Relaxed point defects in SnIrSe (P21)

Each is one defect in a periodic cell, named by the atoms that it adds and removes. Nearby atoms may have rearranged, and its site needn't be the most stable one. Unless it was free, the lattice is the bulk crystal's, which may come from another functional.

Ir in place of one Se atom (Ir17Se15Sn16, charge +3), relaxed in r2SCAN:
48
Lattice="-3.746 6.3818 -5.8999 -3.746 -6.3818 -5.8999 -9.161 6.3818 6.0264" pbc="T T T"
Se -9.415 1.656 -9.588
Ir -7.287 0.858 -8.48
Sn -4.315 -3.228 -6.679
Sn -10.718 3.095 -6.635
Sn -4.313 3.149 -6.649
Ir -8.12 1.668 -6.214
Ir -5.728 0.898 -6.146
Ir -8.327 4.064 -5.691
Se -6.095 -1.48 -5.481
Se -6.108 4.938 -5.451
Se -12.561 4.864 -5.423
Sn -9.598 6.375 -5.097
Sn -9.59 -0.075 -5.031
Sn -16.046 6.348 -5.041
Se -5.732 1.648 -3.703
Se -12.155 1.665 -3.617
Se -12.146 8.031 -3.591
Sn -2.663 -3.232 -3.363
Sn -2.662 3.143 -3.375
Sn -9.086 3.104 -3.325
Ir -6.61 -2.317 -3.244
Ir -6.611 4.047 -3.223
Ir -13.078 4.051 -3.179
Ir -3.579 0.865 -2.64
Sn -7.528 -0.042 -2.463
Ir -10.055 0.844 -2.516
Sn -7.514 6.335 -2.458
Ir -10.01 7.229 -2.535
Sn -13.988 6.339 -2.434
Se -4.481 -1.525 -2.186
Se -4.478 4.828 -2.185
Se -10.94 4.827 -2.117
Sn -7.037 3.135 -0.675
Se -4.066 1.682 -0.377
Se -10.496 1.717 -0.288
Se -10.51 8.099 -0.316
Ir -1.758 0.877 -0.187
Ir -8.228 0.838 -0.093
Ir -8.245 7.238 -0.093
Ir -4.64 4.044 0.208
Ir -11.136 4.055 0.286
Ir -11.115 10.42 0.29
Se -8.84 4.894 0.491
Sn -12.366 6.341 0.849
Sn -5.351 3.133 2.582
Ir -9.325 4.05 2.732
Sn -10.227 6.35 3.475
Se -7.202 4.837 3.792

Ir in place of one Se atom (Ir17Se15Sn16, charge -1), relaxed in r2SCAN:
48
Lattice="-3.746 6.3818 -5.8999 -3.746 -6.3818 -5.8999 -9.161 6.3818 6.0264" pbc="T T T"
Se -9.454 1.651 -9.583
Ir -7.321 0.903 -8.5
Sn -4.345 3.189 -6.654
Sn -4.353 -3.19 -6.641
Sn -10.774 3.184 -6.585
Se -7.828 1.696 -6.224
Ir -5.514 0.902 -6.085
Ir -8.459 4.061 -5.588
Se -6.15 -1.473 -5.47
Se -6.169 4.901 -5.523
Se -12.584 4.899 -5.421
Sn -9.62 -0.019 -5.072
Sn -9.607 6.379 -5.083
Sn -16.066 6.383 -5
Se -5.72 1.667 -3.677
Se -12.158 1.665 -3.609
Se -12.166 8.058 -3.614
Sn -2.69 3.165 -3.367
Sn -2.812 -3.057 -3.281
Sn -9.174 3.164 -3.272
Ir -6.658 -2.32 -3.239
Ir -13.105 4.092 -3.158
Ir -6.666 4.057 -3.211
Ir -3.578 0.862 -2.605
Sn -7.492 -0.025 -2.456
Ir -10.025 0.865 -2.531
Sn -7.538 6.353 -2.46
Ir -10.037 7.264 -2.538
Sn -13.996 6.388 -2.417
Se -4.517 4.85 -2.157
Ir -4.55 -1.548 -2.085
Se -10.98 4.858 -2.069
Sn -7.07 3.192 -0.678
Se -10.534 1.704 -0.269
Se -4.071 1.72 -0.341
Se -10.534 8.085 -0.268
Ir -1.764 0.899 -0.178
Ir -8.216 0.89 -0.117
Ir -8.219 7.279 -0.113
Ir -4.724 4.075 0.242
Ir -11.164 4.072 0.316
Ir -11.149 10.471 0.318
Se -8.856 4.896 0.485
Sn -12.348 6.344 0.909
Sn -5.405 3.171 2.603
Ir -9.352 4.069 2.746
Sn -10.255 6.347 3.5
Se -7.219 4.85 3.817

Ir in place of one Se atom (Ir17Se15Sn16, charge -3), loosely relaxed in r2SCAN:
48
Lattice="-3.746 6.3818 -5.8999 -3.746 -6.3818 -5.8999 -9.161 6.3818 6.0264" pbc="T T T"
Se -9.462 1.682 -9.59
Ir -7.306 0.859 -8.549
Sn -4.336 3.167 -6.655
Sn -4.361 -3.189 -6.636
Sn -10.759 3.172 -6.6
Se -7.831 1.689 -6.262
Ir -5.473 0.887 -6.055
Ir -8.455 4.067 -5.594
Se -6.163 -1.472 -5.462
Se -6.178 4.898 -5.531
Se -12.588 4.902 -5.416
Sn -9.605 -0.01 -5.065
Sn -9.613 6.38 -5.086
Sn -16.078 6.376 -5.013
Se -12.155 1.661 -3.587
Se -5.723 1.691 -3.648
Se -12.177 8.05 -3.601
Sn -2.682 3.172 -3.37
Sn -2.82 -3.061 -3.262
Sn -9.158 3.157 -3.283
Ir -6.716 -2.325 -3.244
Ir -6.672 4.077 -3.203
Ir -13.091 4.094 -3.142
Ir -3.566 0.876 -2.612
Ir -10.014 0.868 -2.522
Sn -7.529 6.384 -2.465
Ir -10.035 7.245 -2.547
Sn -7.45 -0.015 -2.424
Sn -14 6.387 -2.392
Se -4.502 4.863 -2.173
Ir -4.566 -1.538 -2.12
Se -10.964 4.858 -2.07
Sn -7.082 3.196 -0.684
Se -10.542 1.706 -0.263
Se -4.077 1.724 -0.332
Se -10.533 8.079 -0.268
Ir -1.773 0.891 -0.19
Ir -8.236 0.898 -0.111
Ir -8.196 7.271 -0.105
Ir -4.749 4.075 0.23
Ir -11.17 4.072 0.324
Ir -11.154 10.474 0.306
Se -8.859 4.903 0.486
Sn -12.348 6.338 0.928
Sn -5.418 3.158 2.593
Ir -9.348 4.064 2.751
Sn -10.261 6.341 3.502
Se -7.214 4.848 3.809

Ir in place of one Se atom (Ir17Se15Sn16, charge +2, atomic moments summing to 0.9 μB), loosely relaxed in r2SCAN:
48
Lattice="-3.746 6.3818 -5.8999 -3.746 -6.3818 -5.8999 -9.161 6.3818 6.0264" pbc="T T T"
Se -9.427 1.645 -9.586
Ir -7.295 0.86 -8.481
Sn -4.316 -3.226 -6.673
Sn -4.321 3.145 -6.663
Sn -10.717 3.103 -6.626
Ir -8.093 1.679 -6.185
Ir -5.705 0.894 -6.132
Ir -8.333 4.081 -5.683
Se -6.088 -1.501 -5.489
Se -6.103 4.927 -5.455
Se -12.558 4.864 -5.42
Sn -9.6 6.388 -5.091
Sn -9.597 -0.077 -5.043
Sn -16.043 6.348 -5.038
Se -5.731 1.642 -3.704
Se -12.156 1.66 -3.625
Se -12.147 8.025 -3.6
Sn -2.663 -3.235 -3.361
Sn -2.671 3.144 -3.383
Sn -9.094 3.122 -3.322
Ir -6.613 -2.319 -3.24
Ir -6.617 4.046 -3.222
Ir -13.086 4.05 -3.172
Ir -3.574 0.861 -2.645
Sn -7.526 -0.044 -2.462
Ir -10.045 0.856 -2.531
Sn -7.514 6.331 -2.462
Ir -10.004 7.235 -2.544
Sn -13.989 6.339 -2.424
Se -4.479 -1.521 -2.195
Se -4.478 4.825 -2.177
Se -10.946 4.833 -2.111
Sn -7.043 3.147 -0.685
Se -4.064 1.68 -0.38
Se -10.508 1.695 -0.279
Se -10.513 8.087 -0.318
Ir -1.753 0.872 -0.195
Ir -8.222 0.854 -0.103
Ir -8.237 7.243 -0.105
Ir -4.651 4.043 0.216
Ir -11.138 4.053 0.29
Ir -11.114 10.426 0.287
Se -8.838 4.889 0.494
Sn -12.359 6.342 0.849
Sn -5.358 3.141 2.584
Ir -9.332 4.048 2.738
Sn -10.223 6.349 3.471
Se -7.199 4.835 3.798

Ir in place of one Se atom (Ir17Se15Sn16, charge -2, atomic moments summing to 0.9 μB), relaxed in r2SCAN:
48
Lattice="-3.746 6.3818 -5.8999 -3.746 -6.3818 -5.8999 -9.161 6.3818 6.0264" pbc="T T T"
Se -9.459 1.67 -9.586
Ir -7.312 0.882 -8.524
Sn -4.342 3.178 -6.654
Sn -4.356 -3.189 -6.641
Sn -10.765 3.178 -6.593
Se -7.83 1.694 -6.243
Ir -5.495 0.893 -6.069
Ir -8.456 4.064 -5.589
Se -6.156 -1.476 -5.466
Se -6.173 4.899 -5.526
Se -12.586 4.9 -5.422
Sn -9.612 -0.013 -5.069
Sn -9.609 6.381 -5.085
Sn -16.071 6.382 -5.006
Se -5.721 1.682 -3.662
Se -12.155 1.661 -3.598
Se -12.172 8.054 -3.606
Sn -2.687 3.17 -3.368
Sn -2.816 -3.058 -3.272
Sn -9.164 3.157 -3.276
Ir -6.691 -2.321 -3.24
Ir -13.098 4.092 -3.155
Ir -6.668 4.07 -3.205
Ir -3.574 0.871 -2.609
Ir -10.02 0.863 -2.525
Sn -7.532 6.372 -2.464
Ir -10.039 7.253 -2.539
Sn -7.471 -0.016 -2.439
Sn -13.997 6.386 -2.404
Se -4.508 4.858 -2.164
Ir -4.557 -1.545 -2.104
Se -10.972 4.853 -2.072
Sn -7.076 3.194 -0.682
Se -10.536 1.706 -0.267
Se -4.074 1.722 -0.338
Se -10.534 8.082 -0.266
Ir -1.768 0.896 -0.183
Ir -8.225 0.894 -0.113
Ir -8.209 7.276 -0.109
Ir -4.739 4.074 0.235
Ir -11.166 4.072 0.319
Ir -11.151 10.473 0.313
Se -8.857 4.899 0.485
Sn -12.349 6.34 0.919
Sn -5.412 3.162 2.597
Ir -9.351 4.067 2.748
Sn -10.259 6.344 3.501
Se -7.217 4.846 3.812

Se in place of one Sn atom (Ir16Se17Sn15, charge -2), loosely relaxed in r2SCAN:
48
Lattice="-3.746 6.3818 -5.8999 -3.746 -6.3818 -5.8999 -9.161 6.3818 6.0264" pbc="T T T"
Se -9.406 1.686 -9.587
Ir -7.19 0.972 -8.609
Sn -4.435 -3.236 -6.708
Sn -4.321 3.147 -6.554
Sn -10.803 3.162 -6.596
Se -7.805 1.724 -6.314
Ir -5.515 0.883 -6.078
Ir -8.47 4.083 -5.657
Se -6.151 -1.494 -5.485
Se -6.15 4.87 -5.476
Se -12.568 4.889 -5.43
Sn -9.622 -0.02 -5.113
Sn -16.05 6.368 -5.065
Sn -9.604 6.379 -5.091
Se -5.719 1.656 -3.675
Se -12.185 1.614 -3.604
Se -12.131 8.014 -3.581
Se -2.446 -3.179 -3.53
Sn -2.698 3.132 -3.376
Sn -9.135 3.154 -3.322
Ir -6.669 -2.299 -3.223
Ir -13.116 4.042 -3.192
Ir -6.641 4.062 -3.192
Ir -3.602 0.827 -2.615
Ir -9.999 0.852 -2.58
Ir -9.999 7.237 -2.556
Sn -7.508 -0.01 -2.459
Sn -13.938 6.346 -2.404
Sn -7.498 6.361 -2.448
Se -4.462 4.895 -2.192
Se -4.559 -1.54 -2.139
Se -10.962 4.818 -2.147
Sn -7.097 3.224 -0.653
Se -4.08 1.709 -0.358
Se -10.538 1.679 -0.345
Se -10.536 8.051 -0.278
Ir -1.785 0.856 -0.186
Ir -8.21 0.901 -0.111
Ir -8.229 7.256 -0.105
Ir -11.298 3.967 0.148
Ir -4.719 4.072 0.235
Ir -11.122 10.445 0.335
Se -8.911 4.842 0.546
Sn -12.338 6.289 0.866
Sn -5.383 3.152 2.588
Ir -9.288 3.922 2.942
Sn -10.257 6.248 3.522
Se -7.14 4.827 3.818

Se in place of one Sn atom (Ir16Se17Sn15, charge -4), loosely relaxed in r2SCAN:
48
Lattice="-3.746 6.3818 -5.8999 -3.746 -6.3818 -5.8999 -9.161 6.3818 6.0264" pbc="T T T"
Se -9.431 1.684 -9.578
Ir -7.156 0.934 -8.646
Sn -4.439 -3.232 -6.699
Sn -10.794 3.147 -6.597
Sn -4.324 3.147 -6.549
Se -7.813 1.725 -6.36
Ir -5.493 0.876 -6.044
Ir -8.477 4.092 -5.686
Se -6.175 -1.49 -5.482
Se -6.14 4.872 -5.462
Se -12.566 4.89 -5.427
Sn -9.612 -0.017 -5.118
Sn -16.047 6.359 -5.067
Sn -9.602 6.381 -5.098
Se -12.182 1.612 -3.597
Se -5.745 1.663 -3.647
Se -12.137 8.019 -3.572
Se -2.426 -3.184 -3.545
Sn -2.718 3.148 -3.372
Sn -9.128 3.16 -3.347
Ir -6.672 -2.312 -3.19
Ir -13.127 4.045 -3.184
Ir -6.656 4.054 -3.177
Ir -3.623 0.827 -2.647
Ir -9.983 0.862 -2.581
Ir -10.01 7.23 -2.563
Sn -7.501 6.369 -2.457
Sn -7.505 -0.02 -2.449
Sn -13.942 6.349 -2.378
Se -4.534 -1.54 -2.167
Se -10.956 4.817 -2.162
Se -4.452 4.937 -2.197
Sn -7.097 3.228 -0.659
Se -10.544 1.685 -0.351
Se -4.069 1.697 -0.34
Se -10.539 8.042 -0.269
Ir -1.758 0.846 -0.189
Ir -8.216 0.907 -0.119
Ir -8.226 7.251 -0.099
Ir -11.296 3.989 0.14
Ir -4.748 4.052 0.254
Ir -11.117 10.44 0.337
Se -8.904 4.844 0.547
Sn -12.344 6.284 0.877
Sn -5.375 3.147 2.595
Ir -9.283 3.931 2.947
Sn -10.274 6.255 3.515
Se -7.129 4.83 3.82

Se in place of one Sn atom (Ir16Se17Sn15, charge +1, atomic moments summing to 0.9 μB), relaxed in r2SCAN:
48
Lattice="-3.746 6.3818 -5.8999 -3.746 -6.3818 -5.8999 -9.161 6.3818 6.0264" pbc="T T T"
Se -9.469 1.643 -9.569
Ir -7.313 0.814 -8.575
Sn -4.36 3.17 -6.665
Sn -4.34 -3.22 -6.646
Sn -10.802 3.171 -6.59
Se -7.795 1.67 -6.326
Ir -5.494 0.865 -6.082
Ir -8.431 4.047 -5.681
Se -6.117 -1.508 -5.483
Se -6.128 4.855 -5.469
Se -12.6 4.888 -5.416
Sn -9.603 -0.031 -5.121
Sn -9.602 6.336 -5.076
Se -16.061 6.375 -4.992
Se -5.689 1.642 -3.685
Se -12.155 1.655 -3.622
Se -12.149 8.033 -3.621
Sn -2.686 -3.237 -3.383
Sn -9.129 3.14 -3.335
Sn -2.679 3.155 -3.35
Ir -6.64 -2.331 -3.227
Ir -6.644 4.039 -3.223
Ir -13.094 4.059 -3.16
Ir -10.016 0.861 -2.566
Ir -3.552 0.854 -2.608
Sn -7.521 -0.039 -2.47
Sn -7.532 6.33 -2.458
Ir -10.022 7.252 -2.539
Sn -13.93 6.345 -2.382
Se -4.494 -1.555 -2.176
Se -4.513 4.807 -2.153
Se -10.949 4.829 -2.104
Sn -7.042 3.161 -0.682
Se -10.48 1.731 -0.337
Se -4.012 1.671 -0.343
Se -10.551 8.136 -0.284
Ir -1.716 0.829 -0.134
Ir -8.23 0.871 -0.108
Ir -8.234 7.277 -0.118
Ir -4.673 4.047 0.237
Ir -11.121 4.048 0.291
Ir -11.214 10.53 0.337
Se -8.831 4.889 0.477
Sn -12.296 6.354 0.873
Sn -5.387 3.151 2.595
Ir -9.352 4.052 2.73
Sn -10.227 6.346 3.474
Se -7.216 4.858 3.789

Se in place of one Sn atom (Ir16Se17Sn15, charge -1, atomic moments summing to 0.9 μB), loosely relaxed in r2SCAN:
48
Lattice="-3.746 6.3818 -5.8999 -3.746 -6.3818 -5.8999 -9.161 6.3818 6.0264" pbc="T T T"
Se -9.415 1.679 -9.593
Ir -7.2 0.987 -8.603
Sn -4.444 -3.237 -6.711
Sn -10.8 3.158 -6.598
Sn -4.32 3.148 -6.542
Se -7.807 1.709 -6.301
Ir -5.513 0.883 -6.076
Ir -8.443 4.075 -5.685
Se -6.148 -1.493 -5.5
Se -6.139 4.878 -5.472
Se -12.563 4.89 -5.427
Sn -9.632 -0.029 -5.106
Sn -16.05 6.368 -5.067
Sn -9.605 6.375 -5.094
Se -5.709 1.657 -3.676
Se -12.181 1.61 -3.605
Se -12.136 8.011 -3.585
Se -2.47 -3.196 -3.522
Sn -2.69 3.136 -3.377
Sn -9.137 3.153 -3.327
Ir -6.629 -2.308 -3.236
Ir -13.108 4.037 -3.19
Ir -6.646 4.071 -3.204
Ir -3.583 0.829 -2.616
Ir -10.002 0.853 -2.576
Ir -10.004 7.238 -2.557
Sn -7.51 -0.016 -2.467
Sn -13.938 6.342 -2.405
Sn -7.507 6.362 -2.449
Se -4.471 4.895 -2.191
Se -4.539 -1.519 -2.148
Se -10.964 4.818 -2.132
Sn -7.105 3.229 -0.65
Se -4.085 1.705 -0.364
Se -10.542 1.678 -0.344
Se -10.53 8.052 -0.28
Ir -1.791 0.859 -0.186
Ir -8.213 0.9 -0.115
Ir -8.228 7.254 -0.106
Ir -11.327 3.965 0.185
Ir -4.709 4.077 0.228
Ir -11.118 10.446 0.332
Se -8.922 4.847 0.557
Sn -12.336 6.307 0.857
Sn -5.373 3.151 2.586
Ir -9.308 3.925 2.957
Sn -10.241 6.26 3.526
Se -7.152 4.817 3.817

Se in place of one Sn atom (Ir16Se17Sn15, charge -3, atomic moments summing to 0.9 μB), loosely relaxed in r2SCAN:
48
Lattice="-3.746 6.3818 -5.8999 -3.746 -6.3818 -5.8999 -9.161 6.3818 6.0264" pbc="T T T"
Se -9.437 1.692 -9.593
Ir -7.187 0.944 -8.642
Sn -4.437 -3.23 -6.703
Sn -4.321 3.14 -6.554
Sn -10.794 3.153 -6.598
Se -7.798 1.724 -6.34
Ir -5.488 0.87 -6.047
Ir -8.469 4.088 -5.67
Se -6.162 -1.495 -5.482
Se -6.144 4.87 -5.473
Se -12.566 4.884 -5.429
Sn -9.609 -0.01 -5.119
Sn -16.057 6.362 -5.072
Sn -9.606 6.379 -5.094
Se -12.183 1.62 -3.603
Se -5.726 1.661 -3.648
Se -12.137 8.013 -3.571
Se -2.429 -3.185 -3.54
Sn -2.71 3.141 -3.374
Sn -9.127 3.157 -3.332
Ir -6.681 -2.299 -3.207
Ir -13.127 4.049 -3.189
Ir -6.643 4.064 -3.184
Ir -3.601 0.826 -2.623
Ir -9.996 0.856 -2.581
Ir -10.007 7.231 -2.555
Sn -7.5 6.37 -2.456
Sn -7.505 -0.006 -2.447
Sn -13.952 6.35 -2.385
Se -4.549 -1.542 -2.153
Se -10.963 4.817 -2.157
Se -4.454 4.914 -2.194
Sn -7.097 3.221 -0.66
Se -4.083 1.707 -0.352
Se -10.545 1.681 -0.349
Se -10.535 8.048 -0.273
Ir -1.785 0.858 -0.195
Ir -8.221 0.904 -0.106
Ir -8.225 7.254 -0.102
Ir -11.292 3.977 0.141
Ir -4.736 4.064 0.245
Ir -11.121 10.443 0.335
Se -8.904 4.841 0.543
Sn -12.333 6.284 0.876
Sn -5.382 3.145 2.59
Ir -9.279 3.928 2.942
Sn -10.254 6.249 3.521
Se -7.128 4.825 3.819

Se in place of one Ir atom (Ir15Se17Sn16, charge +1), loosely relaxed in r2SCAN:
48
Lattice="-3.746 6.3818 -5.8999 -3.746 -6.3818 -5.8999 -9.161 6.3818 6.0264" pbc="T T T"
Se -9.629 1.704 -9.678
Se -7.06 0.923 -8.8
Sn -4.376 -3.21 -6.648
Sn -10.798 3.153 -6.58
Sn -4.372 3.182 -6.614
Se -7.801 1.689 -6.073
Ir -5.471 0.877 -6.009
Ir -8.461 4.051 -5.61
Se -6.167 -1.488 -5.493
Se -6.153 4.883 -5.453
Se -12.594 4.865 -5.404
Sn -16.081 6.343 -5.274
Sn -9.597 -0.036 -5.08
Sn -9.633 6.332 -5.067
Se -12.164 1.635 -3.624
Se -5.718 1.625 -3.627
Se -12.148 8.037 -3.617
Sn -2.705 -3 -3.376
Sn -9.157 3.098 -3.303
Sn -2.722 3.167 -3.342
Ir -6.695 -2.337 -3.232
Ir -6.686 4.01 -3.21
Ir -13.097 4.036 -3.144
Ir -3.592 0.839 -2.61
Sn -7.566 -0.054 -2.451
Ir -10.062 0.835 -2.526
Sn -7.521 6.333 -2.469
Ir -10.041 7.224 -2.539
Sn -13.729 6.334 -2.244
Se -4.556 -1.571 -2.134
Se -4.608 4.703 -2.11
Se -10.951 4.82 -2.095
Sn -7.084 3.148 -0.664
Se -10.538 1.697 -0.279
Se -4.097 1.672 -0.343
Se -10.516 8.079 -0.283
Ir -1.803 0.878 -0.223
Ir -8.246 0.857 -0.099
Ir -8.215 7.246 -0.115
Ir -4.727 4.026 0.264
Ir -11.144 4.071 0.287
Ir -11.154 10.43 0.316
Se -8.838 4.884 0.488
Sn -12.278 6.363 0.897
Sn -5.416 3.125 2.604
Ir -9.346 4.053 2.751
Sn -10.229 6.364 3.469
Se -7.218 4.818 3.811

Se in place of one Ir atom (Ir15Se17Sn16, charge -1), relaxed in r2SCAN:
48
Lattice="-3.746 6.3818 -5.8999 -3.746 -6.3818 -5.8999 -9.161 6.3818 6.0264" pbc="T T T"
Se -9.658 1.719 -9.631
Se -6.908 0.861 -9.049
Sn -4.381 -3.194 -6.635
Sn -10.782 3.142 -6.588
Sn -4.353 3.139 -6.605
Se -7.773 1.682 -6.285
Ir -5.344 0.837 -5.913
Ir -8.453 4.056 -5.64
Se -6.145 -1.472 -5.461
Se -6.142 4.877 -5.452
Se -12.586 4.863 -5.397
Sn -16.068 6.336 -5.404
Sn -9.537 0.029 -5.135
Sn -9.629 6.334 -5.069
Se -12.151 1.645 -3.626
Se -5.731 1.635 -3.59
Se -12.162 8.02 -3.603
Sn -2.706 -3.016 -3.387
Sn -9.136 3.108 -3.335
Sn -2.725 3.178 -3.344
Ir -6.725 -2.325 -3.221
Ir -6.678 4.019 -3.199
Ir -13.112 4.05 -3.138
Ir -10.026 0.848 -2.56
Ir -3.56 0.848 -2.572
Sn -7.518 6.353 -2.486
Ir -10.046 7.228 -2.537
Sn -7.54 -0.029 -2.442
Sn -13.807 6.347 -2.218
Se -4.55 -1.565 -2.142
Se -4.6 4.745 -2.116
Se -10.945 4.82 -2.108
Sn -7.072 3.157 -0.664
Se -10.526 1.709 -0.322
Se -4.104 1.673 -0.331
Se -10.506 8.07 -0.272
Ir -1.806 0.886 -0.218
Ir -8.243 0.867 -0.088
Ir -8.204 7.236 -0.118
Ir -4.717 4.045 0.256
Ir -11.134 4.067 0.28
Ir -11.145 10.43 0.293
Se -8.826 4.879 0.49
Sn -12.221 6.372 0.93
Sn -5.414 3.123 2.59
Ir -9.342 4.044 2.755
Sn -10.235 6.365 3.455
Se -7.2 4.817 3.784

Se in place of one Sn atom (Ir32Se33Sn31, charge +2), relaxed in r2SCAN:
96
Lattice="12.907 0 -0.1266 -5.415 0 11.9263 -2.7075 -12.7636 5.9631" pbc="T T T"
Sn 7.058 -0.024 0.688
Se 4.475 -4.733 2.158
Sn 7.523 -3.241 2.458
Ir 10.028 -2.335 2.549
Sn 1.074 -3.233 2.553
Ir 3.575 -2.322 2.613
Ir 6.618 -5.521 3.219
Sn 9.126 -6.418 3.304
Ir 0.165 -5.524 3.288
Sn 9.125 -0.052 3.313
Sn 2.676 -6.433 3.371
Sn 2.732 -0.041 3.406
Se -0.74 -7.928 3.74
Se 5.714 -7.929 3.68
Se -0.747 -1.561 3.742
Se 5.721 -1.55 3.681
Sn 9.591 -9.57 5.081
Sn 9.604 -3.218 5.088
Sn 3.165 -9.601 5.153
Sn 3.153 -3.224 5.158
Se 6.201 -11.085 5.486
Se -0.294 -11.021 5.504
Se -0.329 -4.687 5.547
Se 6.122 -4.701 5.48
Ir 1.94 -11.893 5.729
Ir 8.509 -11.921 5.694
Ir 1.973 -5.52 5.712
Ir 8.431 -5.51 5.651
Ir 5.54 -8.719 6.081
Ir -0.935 -2.311 6.145
Ir 5.52 -2.329 6.08
Ir -0.933 -8.727 6.152
Se 7.825 -1.501 6.245
Se 1.376 -7.885 6.322
Se 7.831 -7.873 6.257
Se 1.374 -1.498 6.313
Sn 4.343 -6.419 6.643
Sn 4.352 -0.032 6.638
Se -2.101 -12.755 6.727
Sn -2.112 -6.399 6.706
Sn -2.116 -0.016 6.678
Se 1.778 -11.101 8.126
Se 8.214 -11.105 8.073
Se 1.776 -4.73 8.113
Se 8.227 -4.728 8.051
Sn 4.817 -9.613 8.426
Sn 4.807 -3.24 8.416
Sn -1.645 -9.581 8.515
Ir 7.324 -8.706 8.51
Sn -1.635 -3.22 8.486
Ir 7.317 -2.325 8.501
Ir 0.862 -8.698 8.578
Ir 0.867 -2.315 8.571
Ir -2.533 -11.922 9.179
Ir 3.916 -11.899 9.183
Ir 3.91 -5.523 9.183
Sn 6.411 -0.04 9.227
Sn -0.034 -6.406 9.343
Sn 6.418 -6.419 9.268
Ir -2.545 -5.489 9.255
Sn -0.045 -0.038 9.338
Se 3.005 -7.921 9.641
Se 3.009 -1.543 9.64
Se -3.454 -7.899 9.701
Se -3.458 -1.529 9.689
Sn 6.873 -3.21 11.029
Sn 0.437 -9.573 11.124
Sn 6.891 -9.589 11.05
Sn 0.451 -3.203 11.106
Se -3.015 -11.076 11.431
Se 3.412 -11.065 11.437
Se 3.409 -4.689 11.438
Se -3.062 -4.604 11.513
Ir 5.716 -11.888 11.611
Ir 5.718 -5.507 11.614
Ir -0.724 -11.886 11.671
Ir -0.753 -5.471 11.678
Ir 2.806 -8.695 12.042
Ir 2.815 -2.314 12.042
Ir -3.638 -8.691 12.084
Ir -3.704 -2.219 12.134
Se 5.112 -7.875 12.214
Se 5.121 -1.513 12.23
Se -1.343 -7.856 12.283
Se -1.334 -1.496 12.291
Sn 1.621 -6.4 12.604
Sn -4.827 -6.392 12.674
Se 5.51 -11.103 14.007
Se 5.52 -4.737 14.019
Se -0.921 -11.12 14.076
Sn -4.346 -9.614 14.427
Sn 2.103 -9.605 14.383
Ir -1.836 -8.721 14.531
Ir 4.61 -8.702 14.471
Ir -5.274 -11.897 15.216
Ir 1.221 -11.902 15.154
